Relaxed structures from a DFT study of these cases:
- (dimethylamino)trimethylsilane adsorbed on Co(0001), with a full layer of H in fcc hollows
- the reaction SiMe3(NMe2) → C5H14NSi* + H* (by C-H scission; SiMe3(NMe2) = (dimethylamino)trimethylsilane) on Co(0001), with a full layer of H in fcc hollows
- the reaction SiMe3(NMe2) → SiMe3* + NMe2* (with further changes of bonds; SiMe3(NMe2) = (dimethylamino)trimethylsilane) on Co(0001), with a full layer of H in fcc hollows

They can include metastable forms and reference structures, such as a clean host or a free molecule. Learned potentials proposed many of the starting structures, and made any amorphous part.

A slab (C5Co64H31NSi, net moment 113.7 μB), relaxed in r2SCAN+rVV10 with the first 32 atoms held:
102
Lattice="9.8533 0 0 -4.9267 8.5332 0 0 0 27.5" pbc="T T F"
Co 0 1.422 6
Co 2.463 1.422 6
Co 4.927 1.422 6
Co 7.39 1.422 6
Co -1.232 3.556 6
Co 1.232 3.556 6
Co 3.695 3.556 6
Co 6.158 3.556 6
Co -2.463 5.689 6
Co 0 5.689 6
Co 2.463 5.689 6
Co 4.927 5.689 6
Co -3.695 7.822 6
Co -1.232 7.822 6
Co 1.232 7.822 6
Co 3.695 7.822 6
Co 1.232 0.711 8.001
Co 3.695 0.711 8.001
Co 6.158 0.711 8.001
Co 8.622 0.711 8.001
Co 0 2.844 8.001
Co 2.463 2.844 8.001
Co 4.927 2.844 8.001
Co 7.39 2.844 8.001
Co -1.232 4.978 8.001
Co 1.232 4.978 8.001
Co 3.695 4.978 8.001
Co 6.158 4.978 8.001
Co -2.463 7.111 8.001
Co 0 7.111 8.001
Co 2.463 7.111 8.001
Co 4.927 7.111 8.001
Co -0.003 1.424 10.056
Co 2.458 1.424 10.057
Co 4.922 1.425 10.054
Co 7.386 1.426 10.054
Co -1.236 3.558 10.055
Co 1.228 3.558 10.054
Co 3.691 3.557 10.054
Co 6.154 3.557 10.056
Co -2.468 5.69 10.055
Co -0.005 5.69 10.056
Co 2.46 5.691 10.054
Co 4.924 5.691 10.054
Co -3.699 7.825 10.057
Co -1.235 7.824 10.054
Co 1.228 7.825 10.054
Co 3.69 7.824 10.053
Co 1.231 0.713 12.045
Co 3.691 0.713 12.028
Co 6.16 0.716 12.031
Co 8.616 0.711 12.027
Co 2.461 2.843 12.027
Co 4.925 2.846 12.041
Co 7.385 2.845 12.033
Co -0.001 2.85 12.034
Co -1.232 4.979 12.041
Co 1.224 4.981 12.032
Co 3.699 4.98 12.031
Co 6.154 4.976 12.033
Co -2.461 7.111 12.034
Co -0.002 7.107 12.032
Co 2.46 7.111 12.038
Co 4.922 7.11 12.028
H -1.227 2.136 12.948
H 2.466 4.273 12.938
H -3.69 6.401 12.948
H 0.007 8.532 12.94
H 4.919 8.529 12.944
H 1.225 2.145 12.958
H 3.694 2.132 12.961
H 6.158 2.13 12.97
H -2.463 4.266 12.963
H 0.002 4.263 12.972
H 4.925 4.267 12.971
H -1.233 6.402 12.97
H 1.233 6.4 12.967
H 3.692 6.397 12.961
H -2.456 8.522 12.958
H 2.459 8.531 12.961
H 3.915 0.392 14.964
H 8.753 0.706 15.024
H 2.255 3.222 14.963
H 5.023 7.213 15.023
H -0.365 2.201 15.608
H -3.165 7.135 15.601
N 0.882 0.51 15.685
C -0.43 1.125 15.784
C -4.137 7.597 15.782
C 3.799 0.447 16.048
C 2.238 3.094 16.047
H 4.649 1.011 16.442
H 1.379 3.647 16.436
H 3.138 3.567 16.449
H -1.056 7.965 16.446
Si 2.204 1.291 16.524
H 8.945 0.961 16.764
H 5.344 7.255 16.762
C 1.981 1.16 18.382
H 1.952 0.118 18.709
H 1.053 1.637 18.708
H 2.803 1.647 18.913

A slab (C5Co64H31NSi, net moment 113.6 μB), relaxed in r2SCAN+rVV10 with the first 32 atoms held:
102
Lattice="9.8533 0 0 -4.9267 8.5332 0 0 0 27.5" pbc="T T F"
Co 0 1.422 6
Co 2.463 1.422 6
Co 4.927 1.422 6
Co 7.39 1.422 6
Co -1.232 3.556 6
Co 1.232 3.556 6
Co 3.695 3.556 6
Co 6.158 3.556 6
Co -2.463 5.689 6
Co 0 5.689 6
Co 2.463 5.689 6
Co 4.927 5.689 6
Co -3.695 7.822 6
Co -1.232 7.822 6
Co 1.232 7.822 6
Co 3.695 7.822 6
Co 1.232 0.711 8.001
Co 3.695 0.711 8.001
Co 6.158 0.711 8.001
Co 8.622 0.711 8.001
Co 0 2.844 8.001
Co 2.463 2.844 8.001
Co 4.927 2.844 8.001
Co 7.39 2.844 8.001
Co -1.232 4.978 8.001
Co 1.232 4.978 8.001
Co 3.695 4.978 8.001
Co 6.158 4.978 8.001
Co -2.463 7.111 8.001
Co 0 7.111 8.001
Co 2.463 7.111 8.001
Co 4.927 7.111 8.001
Co -0.005 1.427 10.053
Co 2.458 1.425 10.054
Co 4.92 1.426 10.055
Co 7.384 1.426 10.056
Co -1.239 3.559 10.056
Co 1.226 3.56 10.056
Co 3.69 3.559 10.053
Co 6.152 3.56 10.057
Co -2.468 5.693 10.054
Co -0.005 5.692 10.056
Co 2.457 5.693 10.055
Co 4.922 5.693 10.055
Co -3.702 7.825 10.055
Co -1.238 7.825 10.054
Co 1.226 7.827 10.054
Co 3.69 7.826 10.054
Co 1.229 0.709 12.03
Co 3.692 0.71 12.039
Co 6.149 0.716 12.033
Co 8.625 0.717 12.031
Co -0.008 2.849 12.034
Co 2.464 2.848 12.027
Co 4.924 2.844 12.034
Co 7.386 2.846 12.041
Co -1.234 4.974 12.03
Co 1.231 4.977 12.044
Co 3.69 4.98 12.03
Co 6.16 4.983 12.035
Co -2.473 7.117 12.031
Co 0 7.119 12.028
Co 2.462 7.112 12.027
Co 4.922 7.111 12.041
H 7.391 0.008 12.938
H 1.228 2.136 12.938
H 4.93 4.269 12.947
H -1.233 6.405 12.933
H 2.463 0.004 12.969
H 9.851 0 12.966
H -1.23 2.133 12.969
H 3.691 2.133 12.959
H 6.156 2.133 12.97
H -2.464 4.269 12.965
H -0.002 4.263 12.964
H 2.471 4.259 12.965
H 1.227 6.408 12.952
H 3.689 6.4 12.963
H 6.157 6.4 12.971
H 0.001 8.53 12.972
H -0.632 5.676 14.986
H 2.209 7.465 14.96
H 1.934 2.48 15.094
H 3.923 3.686 15.087
H 0.415 3.201 15.63
H 3.99 5.362 15.633
N 2.092 4.465 15.744
C 1.486 3.149 15.837
C 3.539 4.389 15.835
C 2.126 7.383 16.046
C -0.51 5.775 16.067
H -0.991 6.71 16.369
H 1.546 8.24 16.399
H -1.059 4.959 16.544
H 3.13 7.475 16.467
Si 1.292 5.791 16.552
H 1.627 2.677 16.825
H 3.893 4.039 16.82
C 1.412 5.624 18.417
H 0.944 4.701 18.769
H 2.451 5.621 18.756
H 0.908 6.456 18.915

A slab (C5Co64H31NSi, net moment 113.7 μB), relaxed in r2SCAN+rVV10 with the first 32 atoms held:
102
Lattice="9.8533 0 0 -4.9267 8.5332 0 0 0 27.5" pbc="T T F"
Co 0 1.422 6
Co 2.463 1.422 6
Co 4.927 1.422 6
Co 7.39 1.422 6
Co -1.232 3.556 6
Co 1.232 3.556 6
Co 3.695 3.556 6
Co 6.158 3.556 6
Co -2.463 5.689 6
Co 0 5.689 6
Co 2.463 5.689 6
Co 4.927 5.689 6
Co -3.695 7.822 6
Co -1.232 7.822 6
Co 1.232 7.822 6
Co 3.695 7.822 6
Co 1.232 0.711 8.001
Co 3.695 0.711 8.001
Co 6.158 0.711 8.001
Co 8.622 0.711 8.001
Co 0 2.844 8.001
Co 2.463 2.844 8.001
Co 4.927 2.844 8.001
Co 7.39 2.844 8.001
Co -1.232 4.978 8.001
Co 1.232 4.978 8.001
Co 3.695 4.978 8.001
Co 6.158 4.978 8.001
Co -2.463 7.111 8.001
Co 0 7.111 8.001
Co 2.463 7.111 8.001
Co 4.927 7.111 8.001
Co -0.006 1.424 10.057
Co 2.458 1.426 10.056
Co 4.922 1.425 10.054
Co 7.386 1.424 10.055
Co -1.236 3.559 10.054
Co 1.227 3.557 10.054
Co 3.689 3.558 10.057
Co 6.153 3.558 10.054
Co -2.469 5.691 10.056
Co -0.005 5.691 10.055
Co 2.46 5.69 10.054
Co 4.921 5.69 10.056
Co -3.698 7.825 10.054
Co -1.237 7.825 10.054
Co 1.226 7.824 10.053
Co 3.69 7.825 10.055
Co 1.23 0.713 12.032
Co 3.69 0.714 12.033
Co 6.156 0.712 12.029
Co 8.616 0.71 12.04
Co -0.001 2.847 12.031
Co 2.461 2.846 12.038
Co 4.923 2.845 12.033
Co 7.385 2.85 12.029
Co -1.235 4.98 12.036
Co 1.23 4.979 12.034
Co 3.693 4.976 12.034
Co 6.156 4.979 12.039
Co -2.466 7.112 12.039
Co -0.003 7.109 12.034
Co 2.456 7.113 12.029
Co 4.93 7.111 12.026
H 8.616 2.14 12.942
H 3.701 6.405 12.939
H 4.93 8.524 12.946
H 1.226 2.133 12.961
H 3.697 2.13 12.967
H 6.164 2.138 12.952
H -2.462 4.264 12.966
H 0.001 4.271 12.958
H 2.461 4.269 12.966
H 4.928 4.264 12.963
H -3.695 6.401 12.968
H -1.232 6.401 12.967
H 1.229 6.397 12.96
H -2.461 8.531 12.962
H -0.004 8.53 12.951
H 2.453 8.526 12.958
H 5.907 1.024 14.963
H -0.123 2.731 15.042
H 2.569 6.708 14.966
H 1.081 0.715 15.051
H 8.059 2.8 15.602
H 5.271 7.741 15.595
N 8.942 0.893 15.683
C 0.402 0.279 15.793
C -0.822 2.34 15.791
C 6.02 0.957 16.046
C 2.645 6.842 16.047
H 5.174 0.38 16.431
H 3.527 6.296 16.392
Si 7.617 0.113 16.52
H 5.939 1.966 16.456
H 1.771 6.366 16.5
H 0.864 0.429 16.783
H -0.462 2.675 16.778
C 7.842 0.243 18.379
H 7.872 1.285 18.707
H 3.843 8.299 18.704
H 2.093 8.289 18.911

A slab (C5Co64H31NSi, net moment 113.6 μB), relaxed in r2SCAN+rVV10 with the first 32 atoms held:
102
Lattice="9.8533 0 0 -4.9267 8.5332 0 0 0 27.5" pbc="T T F"
Co 0 1.422 6
Co 2.463 1.422 6
Co 4.927 1.422 6
Co 7.39 1.422 6
Co -1.232 3.556 6
Co 1.232 3.556 6
Co 3.695 3.556 6
Co 6.158 3.556 6
Co -2.463 5.689 6
Co 0 5.689 6
Co 2.463 5.689 6
Co 4.927 5.689 6
Co -3.695 7.822 6
Co -1.232 7.822 6
Co 1.232 7.822 6
Co 3.695 7.822 6
Co 1.232 0.711 8.001
Co 3.695 0.711 8.001
Co 6.158 0.711 8.001
Co 8.622 0.711 8.001
Co 0 2.844 8.001
Co 2.463 2.844 8.001
Co 4.927 2.844 8.001
Co 7.39 2.844 8.001
Co -1.232 4.978 8.001
Co 1.232 4.978 8.001
Co 3.695 4.978 8.001
Co 6.158 4.978 8.001
Co -2.463 7.111 8.001
Co 0 7.111 8.001
Co 2.463 7.111 8.001
Co 4.927 7.111 8.001
Co -0.004 1.425 10.055
Co 2.46 1.424 10.054
Co 4.922 1.425 10.054
Co 7.385 1.424 10.054
Co -1.235 3.558 10.055
Co 1.227 3.557 10.057
Co 3.691 3.559 10.054
Co 6.154 3.559 10.055
Co -2.468 5.692 10.054
Co -0.004 5.692 10.054
Co 2.46 5.691 10.054
Co 4.921 5.691 10.056
Co -3.699 7.823 10.054
Co -1.236 7.824 10.057
Co 1.228 7.824 10.055
Co 3.692 7.825 10.055
Co 1.235 0.712 12.03
Co 3.693 0.709 12.035
Co 6.156 0.712 12.037
Co 8.616 0.712 12.029
Co -0.002 2.846 12.043
Co 2.461 2.845 12.028
Co 4.927 2.849 12.034
Co 7.386 2.842 12.027
Co -1.231 4.983 12.029
Co 1.229 4.98 12.031
Co 3.697 4.98 12.038
Co 6.152 4.981 12.033
Co -2.466 7.113 12.041
Co -0.003 7.113 12.034
Co 2.464 7.112 12.034
Co 4.925 7.11 12.032
H 0.007 0.004 12.944
H 1.234 2.126 12.95
H -2.458 4.272 12.94
H 2.463 0.002 12.97
H 4.929 0.001 12.966
H 3.7 2.132 12.95
H 6.155 2.13 12.96
H 8.615 2.13 12.955
H -0.004 4.273 12.952
H 2.464 4.266 12.952
H 4.928 4.264 12.972
H -3.693 6.399 12.966
H -1.231 6.398 12.965
H 1.234 6.404 12.956
H 3.693 6.401 12.968
H 2.46 8.531 12.959
H 8.772 0.396 14.976
H 2.366 2.782 15.027
H 7.171 3.202 14.965
H 1.246 4.862 15.029
H 1.567 1.318 15.604
H -0.404 5.008 15.637
N 0.391 3.06 15.683
C 1.676 2.389 15.784
C 0.549 4.501 15.795
C 7.324 3.218 16.046
C 8.792 0.529 16.06
H 7.308 4.26 16.372
H 7.872 0.095 16.461
Si -0.959 2.333 16.526
H 6.465 2.721 16.506
H 4.699 8.477 16.455
H 2.158 2.532 16.766
H 0.952 4.812 16.774
C -0.732 2.47 18.384
H 0.178 1.965 18.717
H -0.669 3.513 18.705
H 8.282 2.015 18.916

A slab (C5Co64H31NSi, net moment 113.6 μB), relaxed in r2SCAN+rVV10 with the first 32 atoms held:
102
Lattice="9.8533 0 0 -4.9267 8.5332 0 0 0 27.5" pbc="T T F"
Co 0 1.422 6
Co 2.463 1.422 6
Co 4.927 1.422 6
Co 7.39 1.422 6
Co -1.232 3.556 6
Co 1.232 3.556 6
Co 3.695 3.556 6
Co 6.158 3.556 6
Co -2.463 5.689 6
Co 0 5.689 6
Co 2.463 5.689 6
Co 4.927 5.689 6
Co -3.695 7.822 6
Co -1.232 7.822 6
Co 1.232 7.822 6
Co 3.695 7.822 6
Co 1.232 0.711 8.001
Co 3.695 0.711 8.001
Co 6.158 0.711 8.001
Co 8.622 0.711 8.001
Co 0 2.844 8.001
Co 2.463 2.844 8.001
Co 4.927 2.844 8.001
Co 7.39 2.844 8.001
Co -1.232 4.978 8.001
Co 1.232 4.978 8.001
Co 3.695 4.978 8.001
Co 6.158 4.978 8.001
Co -2.463 7.111 8.001
Co 0 7.111 8.001
Co 2.463 7.111 8.001
Co 4.927 7.111 8.001
Co -0.003 1.425 10.057
Co 2.458 1.423 10.057
Co 4.922 1.424 10.053
Co 7.386 1.425 10.055
Co -1.236 3.558 10.056
Co 1.227 3.558 10.054
Co 3.691 3.557 10.053
Co 6.154 3.557 10.056
Co -2.468 5.69 10.055
Co -0.006 5.691 10.056
Co 2.459 5.691 10.053
Co 4.924 5.691 10.054
Co -3.699 7.826 10.057
Co -1.235 7.824 10.054
Co 1.227 7.825 10.054
Co 3.69 7.824 10.053
Co 1.232 0.715 12.049
Co 3.691 0.712 12.028
Co 6.159 0.717 12.032
Co 8.616 0.71 12.026
Co 2.461 2.842 12.025
Co 4.926 2.846 12.04
Co 7.384 2.845 12.033
Co 0 2.851 12.04
Co -1.232 4.979 12.042
Co 1.221 4.981 12.03
Co 3.7 4.982 12.029
Co 6.154 4.974 12.031
Co -2.459 7.112 12.034
Co -0.003 7.108 12.033
Co 2.461 7.11 12.039
Co 4.919 7.109 12.026
H 4.932 0.001 12.943
H -1.228 2.135 12.947
H 2.465 4.277 12.929
H -3.69 6.402 12.942
H 4.919 8.527 12.94
H 1.225 2.148 12.964
H 3.697 2.127 12.955
H 6.158 2.131 12.973
H -2.463 4.267 12.963
H 0 4.264 12.976
H 4.922 4.266 12.971
H -1.234 6.401 12.973
H 1.233 6.401 12.966
H 3.692 6.396 12.966
H -2.454 8.522 12.961
H 2.458 8.53 12.961
H 2.743 3.164 14.91
H 8.75 0.676 14.999
H 5.053 7.211 15.012
H 3.891 0.227 15.06
H -3.117 7.17 15.539
N 0.89 0.528 15.641
H -0.404 2.186 15.582
C -4.093 7.612 15.747
C -0.437 1.109 15.754
C 2.32 3.106 15.914
H 1.359 3.626 15.9
C 3.782 0.424 16.129
H 4.638 1.03 16.439
Si 2.194 1.335 16.489
H 2.982 3.664 16.583
H 8.954 0.926 16.738
H 5.425 7.268 16.74
H -1.078 8.003 16.657
C 1.874 1.323 18.338
H 0.983 1.901 18.596
H 1.731 0.307 18.715
H 2.716 1.759 18.882

A slab (C5Co64H31NSi, net moment 113.6 μB), relaxed in r2SCAN+rVV10 with the first 32 atoms held:
102
Lattice="9.8533 0 0 -4.9267 8.5332 0 0 0 27.5" pbc="T T F"
Co 0 1.422 6
Co 2.463 1.422 6
Co 4.927 1.422 6
Co 7.39 1.422 6
Co -1.232 3.556 6
Co 1.232 3.556 6
Co 3.695 3.556 6
Co 6.158 3.556 6
Co -2.463 5.689 6
Co 0 5.689 6
Co 2.463 5.689 6
Co 4.927 5.689 6
Co -3.695 7.822 6
Co -1.232 7.822 6
Co 1.232 7.822 6
Co 3.695 7.822 6
Co 1.232 0.711 8.001
Co 3.695 0.711 8.001
Co 6.158 0.711 8.001
Co 8.622 0.711 8.001
Co 0 2.844 8.001
Co 2.463 2.844 8.001
Co 4.927 2.844 8.001
Co 7.39 2.844 8.001
Co -1.232 4.978 8.001
Co 1.232 4.978 8.001
Co 3.695 4.978 8.001
Co 6.158 4.978 8.001
Co -2.463 7.111 8.001
Co 0 7.111 8.001
Co 2.463 7.111 8.001
Co 4.927 7.111 8.001
Co -0.004 1.425 10.054
Co 2.458 1.426 10.056
Co 4.922 1.427 10.053
Co 7.384 1.427 10.052
Co -1.237 3.558 10.055
Co 1.227 3.56 10.055
Co 3.69 3.559 10.056
Co 6.154 3.56 10.055
Co -2.469 5.692 10.054
Co -0.005 5.692 10.055
Co 2.459 5.691 10.055
Co 4.921 5.691 10.055
Co -3.7 7.826 10.057
Co -1.236 7.825 10.054
Co 1.227 7.826 10.055
Co 3.69 7.824 10.052
Co 1.229 0.715 12.042
Co 3.695 0.709 12.028
Co 6.153 0.716 12.034
Co 8.618 0.712 12.023
Co 0 2.847 12.032
Co 7.385 2.848 12.034
Co 2.457 2.85 12.033
Co 4.928 2.85 12.032
Co -1.234 4.976 12.032
Co 1.23 4.981 12.039
Co 3.693 4.979 12.04
Co 6.155 4.981 12.039
Co -2.466 7.113 12.028
Co 0.001 7.115 12.036
Co 2.459 7.111 12.032
Co 4.924 7.111 12.03
H 7.386 0.004 12.946
H 3.693 2.137 12.939
H 8.62 2.128 12.949
H -1.227 6.396 12.948
H 4.917 8.529 12.945
H 2.469 0 12.95
H 4.928 0.002 12.965
H 1.237 2.139 12.963
H 6.157 2.131 12.967
H -2.462 4.273 12.965
H -0.001 4.27 12.96
H 2.461 4.267 12.969
H 4.928 4.267 12.97
H -3.697 6.404 12.958
H 1.232 6.4 12.968
H 3.698 6.405 12.964
H 3.602 8.238 14.946
H 3.534 1.02 15.005
H -0.15 2.827 14.996
H -2.156 7.294 15.007
H 2.511 2.316 15.627
H -3.758 6.887 15.629
N 1.645 0.401 15.681
C 2.801 1.275 15.78
C -2.894 7.538 15.781
C 3.719 8.292 16.03
C -0.186 2.665 16.076
H 7.706 0.133 16.444
H -1.191 2.929 16.416
H 3.856 7.275 16.406
Si 0.192 0.892 16.522
H 0.509 3.365 16.544
H 3.316 1.195 16.752
H -2.438 7.29 16.754
C 0.424 0.772 18.381
H 1.233 1.419 18.729
H -4.268 8.284 18.691
H -0.485 1.073 18.909

A slab (C5Co64H31NSi, net moment 112.3 μB), relaxed in r2SCAN+rVV10 with the first 32 atoms held:
102
Lattice="9.8533 0 0 -4.9267 8.5332 0 0 0 27.5" pbc="T T F"
Co 0 1.422 6
Co 2.463 1.422 6
Co 4.927 1.422 6
Co 7.39 1.422 6
Co -1.232 3.556 6
Co 1.232 3.556 6
Co 3.695 3.556 6
Co 6.158 3.556 6
Co -2.463 5.689 6
Co 0 5.689 6
Co 2.463 5.689 6
Co 4.927 5.689 6
Co -3.695 7.822 6
Co -1.232 7.822 6
Co 1.232 7.822 6
Co 3.695 7.822 6
Co 1.232 0.711 8.001
Co 3.695 0.711 8.001
Co 6.158 0.711 8.001
Co 8.622 0.711 8.001
Co 0 2.844 8.001
Co 2.463 2.844 8.001
Co 4.927 2.844 8.001
Co 7.39 2.844 8.001
Co -1.232 4.978 8.001
Co 1.232 4.978 8.001
Co 3.695 4.978 8.001
Co 6.158 4.978 8.001
Co -2.463 7.111 8.001
Co 0 7.111 8.001
Co 2.463 7.111 8.001
Co 4.927 7.111 8.001
Co 2.463 1.428 10.038
Co -1.236 3.562 10.035
Co 1.233 3.559 10.043
Co 2.462 5.686 10.047
Co 4.921 5.686 10.038
Co -3.695 7.822 10.039
Co 1.223 7.821 10.039
Co -0.02 1.413 10.061
Co 4.92 1.437 10.052
Co 7.404 1.413 10.059
Co 3.7 3.552 10.05
Co 6.142 3.552 10.052
Co -2.466 5.691 10.056
Co -0.003 5.691 10.053
Co -1.234 7.822 10.056
Co 3.691 7.844 10.062
Co 1.268 0.708 11.995
Co 3.694 0.68 12.047
Co 6.125 0.702 11.989
Co 0.011 2.871 11.983
Co 2.447 2.858 12.006
Co 7.381 2.877 11.986
Co -1.236 4.965 12.044
Co 3.68 4.982 12.013
Co 6.18 4.989 12.043
Co -2.475 7.123 12.045
Co 0.011 7.119 12.048
Co 2.448 7.088 11.992
Co 4.942 7.084 11.988
Co 4.923 2.849 12.076
Co 1.227 4.982 12.064
Co 8.629 0.708 12.255
H 7.391 0 12.936
H 1.23 2.129 12.922
H 3.668 2.116 12.908
H 6.18 2.122 12.923
H 8.615 2.133 12.933
H 4.933 4.289 12.934
H -1.232 6.396 12.942
H 3.701 6.401 12.93
H -2.456 4.265 12.997
H -0.001 4.279 12.978
H 2.465 4.264 12.973
H -3.684 6.405 12.979
H 1.223 6.396 12.989
H -4.922 8.53 12.95
H -2.453 8.527 13.004
H -0.003 8.529 13.003
H 8.673 0.696 13.721
H 3.785 3.534 14.801
H -1.176 3.104 14.907
H 6.589 0.546 14.983
H 4.517 1.832 15.045
H 6.437 5.224 15.016
C 4.612 2.906 15.105
H 4.779 5.35 15.622
N 5.631 3.433 15.761
C 5.751 4.888 15.799
C -1.292 3.139 15.991
C 6.643 0.682 16.065
H -1.16 4.176 16.308
H 7.48 0.074 16.422
H -0.478 2.553 16.429
H 5.73 0.281 16.51
Si 6.928 2.452 16.534
H 6.134 5.207 16.769
C 6.702 2.693 18.373
H 5.714 2.363 18.7
H 6.83 3.734 18.675
H 7.447 2.105 18.917

A slab (C5Co64H31NSi, net moment 114 μB), relaxed in r2SCAN+rVV10 with the first 32 atoms held:
102
Lattice="9.8533 0 0 -4.9267 8.5332 0 0 0 27.5" pbc="T T F"
Co 0 1.422 6
Co 2.463 1.422 6
Co 4.927 1.422 6
Co 7.39 1.422 6
Co -1.232 3.556 6
Co 1.232 3.556 6
Co 3.695 3.556 6
Co 6.158 3.556 6
Co -2.463 5.689 6
Co 0 5.689 6
Co 2.463 5.689 6
Co 4.927 5.689 6
Co -3.695 7.822 6
Co -1.232 7.822 6
Co 1.232 7.822 6
Co 3.695 7.822 6
Co 1.232 0.711 8.001
Co 3.695 0.711 8.001
Co 6.158 0.711 8.001
Co 8.622 0.711 8.001
Co 0 2.844 8.001
Co 2.463 2.844 8.001
Co 4.927 2.844 8.001
Co 7.39 2.844 8.001
Co -1.232 4.978 8.001
Co 1.232 4.978 8.001
Co 3.695 4.978 8.001
Co 6.158 4.978 8.001
Co -2.463 7.111 8.001
Co 0 7.111 8.001
Co 2.463 7.111 8.001
Co 4.927 7.111 8.001
Co 4.928 1.435 10.027
Co 7.395 1.435 10.042
Co 1.231 3.569 10.047
Co -2.468 5.684 10.047
Co 4.934 5.689 10.046
Co -1.225 7.819 10.022
Co 1.237 7.821 10.037
Co 3.685 7.818 10.044
Co 0.028 1.406 10.089
Co 2.425 1.412 10.069
Co -1.24 3.552 10.053
Co 3.698 3.553 10.052
Co 6.154 3.556 10.059
Co -0.002 5.68 10.053
Co 2.463 5.692 10.054
Co -3.69 7.858 10.082
Co 3.716 0.699 11.935
Co 6.149 0.702 11.979
Co 8.601 0.7 11.999
Co 2.456 2.848 12.003
Co 4.932 2.834 12.048
Co 0.004 2.861 12.007
Co 7.374 2.855 12.037
Co 1.231 4.978 12.046
Co 3.7 4.982 12.03
Co 6.162 4.971 12.031
Co -2.421 7.102 12.003
Co 0.003 7.122 11.975
Co 4.918 7.116 11.989
Co -1.23 4.968 12.057
Co 2.449 7.119 12.065
Co 1.273 0.694 12.751
H -1.198 2.121 12.905
H 3.684 2.091 12.91
H 2.491 4.28 12.936
H -3.671 6.44 12.9
H 6.138 2.098 12.963
H 1.202 2.329 13.008
H 0.002 4.264 12.983
H 4.92 4.277 12.957
H 7.381 4.273 12.986
H -1.221 6.41 12.958
H 1.23 6.425 12.969
H 3.683 6.386 12.953
H -2.223 8.407 12.978
H 2.411 8.517 12.976
H 4.757 8.459 12.978
N 1.293 0.66 14.646
H 3.369 0.44 14.889
H 9.119 1.158 14.854
H 4.819 2.85 15.16
H 2.525 5.013 15.174
H 5.361 5.876 15.154
C 2.444 0.349 15.459
C 0.112 0.83 15.456
H 2.01 3.455 15.808
H -2.55 7.853 15.844
H 4.767 8.417 15.947
C 2.648 4.32 16.01
H 6.604 5.057 16.101
C 5.547 5.333 16.085
Si 4.442 3.827 16.222
H 2.499 1.018 16.328
H 0.287 1.567 16.252
H 2.272 4.814 16.91
H 5.365 6.02 16.917
C 4.699 3.005 17.887
H 4.077 2.115 17.998
H 5.739 2.699 18.018
H 4.448 3.689 18.701

A slab (C5Co64H31NSi, net moment 113.7 μB), relaxed in r2SCAN+rVV10 with the first 32 atoms held:
102
Lattice="9.8533 0 0 -4.9267 8.5332 0 0 0 27.5" pbc="T T F"
Co 0 1.422 6
Co 2.463 1.422 6
Co 4.927 1.422 6
Co 7.39 1.422 6
Co -1.232 3.555 6
Co 1.232 3.555 6
Co 3.695 3.555 6
Co 6.158 3.555 6
Co -2.463 5.689 6
Co 0 5.689 6
Co 2.463 5.689 6
Co 4.927 5.689 6
Co -3.695 7.822 6
Co -1.232 7.822 6
Co 1.232 7.822 6
Co 3.695 7.822 6
Co 1.232 0.711 8.001
Co 3.695 0.711 8.001
Co 6.158 0.711 8.001
Co 8.622 0.711 8.001
Co 0 2.844 8.001
Co 2.463 2.844 8.001
Co 4.927 2.844 8.001
Co 7.39 2.844 8.001
Co -1.232 4.978 8.001
Co 1.232 4.978 8.001
Co 3.695 4.978 8.001
Co 6.158 4.978 8.001
Co -2.463 7.111 8.001
Co 0 7.111 8.001
Co 2.463 7.111 8.001
Co 4.927 7.111 8.001
Co -0.003 1.425 10.055
Co 2.459 1.425 10.055
Co 4.922 1.425 10.054
Co 7.386 1.426 10.055
Co -1.237 3.558 10.057
Co 1.227 3.559 10.054
Co 3.691 3.559 10.055
Co 6.155 3.558 10.055
Co -2.467 5.693 10.053
Co -0.003 5.691 10.054
Co 2.458 5.691 10.057
Co 4.921 5.692 10.055
Co -3.7 7.825 10.056
Co -1.236 7.824 10.055
Co 1.228 7.825 10.055
Co 3.69 7.824 10.055
Co 1.229 0.712 12.037
Co 3.692 0.711 12.034
Co 6.153 0.713 12.031
Co 8.623 0.711 12.029
Co -0.002 2.846 12.032
Co 2.459 2.848 12.033
Co 4.925 2.846 12.029
Co 7.385 2.844 12.041
Co -1.232 4.981 12.028
Co 1.23 4.98 12.038
Co 3.691 4.979 12.036
Co 6.154 4.984 12.029
Co -2.468 7.114 12.035
Co 0 7.113 12.035
Co 2.46 7.11 12.034
Co 4.925 7.114 12.039
H 7.397 0.003 12.946
H 8.625 2.126 12.947
H -2.467 4.276 12.941
H -0.001 0.003 12.967
H 2.464 0.001 12.966
H 1.235 2.133 12.961
H 3.691 2.133 12.951
H 6.149 2.128 12.959
H -0.006 4.267 12.959
H 2.464 4.264 12.968
H 4.934 4.271 12.952
H -3.694 6.398 12.967
H -1.232 6.405 12.955
H 1.228 6.401 12.969
H 3.694 6.402 12.962
H -0.003 8.532 12.962
H 6.294 0.359 14.97
H -0.147 2.83 15.045
H 4.666 3.15 14.969
H -1.322 4.869 15.024
H 6.861 4.968 15.584
H 8.966 1.355 15.667
N 7.725 3.053 15.7
C -0.819 2.434 15.816
C -2.026 4.5 15.78
C 6.339 0.482 16.054
C 4.802 3.137 16.052
H 4.751 4.168 16.41
H 2.277 8.457 16.42
H 5.446 0.013 16.476
Si 6.391 2.286 16.533
H 3.952 2.6 16.483
H -0.34 2.622 16.792
H -1.66 4.85 16.76
C 6.609 2.413 18.392
H 7.534 1.93 18.72
H 6.643 3.454 18.722
H 5.783 1.929 18.92
